Orthorhombic BeAg2SnTe4 from first principles

BeAg2SnTe4 was derived from BeAg2SnTe4 (I-42m; itself a constructed crystal) by rearranging the Be and Ag atoms into a pattern of space group Ama2.

Method
The geometry is from r2SCAN (VASP, 450 eV cutoff) under symmetry constraints. Single-point runs followed with the hybrid HSE06 (VASP). Values from PBEsol (GPAW) follow a separate relaxation.

Computing times, on virtual CPUs of a shared AMD EPYC server
Method | k-points | One run
r2SCAN (VASP) | 5×5×4 | not given
PBEsol (GPAW) | 5×5×4 | 3.2 min on 8 CPUs
r2SCAN-L (VASP) | 5×5×4 | not given
HSE06 (VASP) | 3×3×2 | not given
One run is the wall time to compute the 16-atom cell from scratch, at fixed geometry with those k-points, plus any analysis of its bands, orbitals and charges, which differs between methods.

Spin-orbit coupling is left out of the properties listed below, though the crystal holds Te.

Structure
The crystal is orthorhombic (Ama2). Its primitive cell in fractional coordinates:
a, b, c = 7.611, 7.611, 8.893 Å; α, β, γ = 90°, 90°, 72.12°
Ag 0.9858 0.0105 0
Ag 0.5105 0.4858 0.5
Ag 0.5071 0.0071 0.75
Ag 0.5071 0.0071 0.25
Be 0.0022 0.5022 0.25
Be 0.0022 0.5022 0.75
Sn 0.4754 0.5251 0
Sn 0.0251 0.9754 0.5
Te 0.8761 0.3975 0
Te 0.3987 0.8652 0.5
Te 0.3417 0.3818 0.2505
Te 0.8818 0.8417 0.7505
Te 0.3652 0.8987 0
Te 0.8975 0.3761 0.5
Te 0.8818 0.8417 0.2495
Te 0.3417 0.3818 0.7495

Be has 4 Te at 2.46 to 2.64 Å; Ag has 4 Te at 2.71 to 2.80 Å; Sn has 4 Te at 2.71 to 2.90 Å.

Properties
Property | Method and value
Band gap (eV) | r2SCAN gives 0.08, HSE06 gives 0.51, PBEsol gives 0.00
Formation energy (eV/atom) | r2SCAN gives −0.193, PBEsol gives −0.103
Volume per atom (Å³) | r2SCAN gives 30.64, PBEsol gives 29.56

Stability
At 0 K, the machine-learned potential MACE-MPA-0 finds no imaginary vibration at the zone centre. In r2SCAN another ordering, of space group C2, lies 52 meV/atom lower.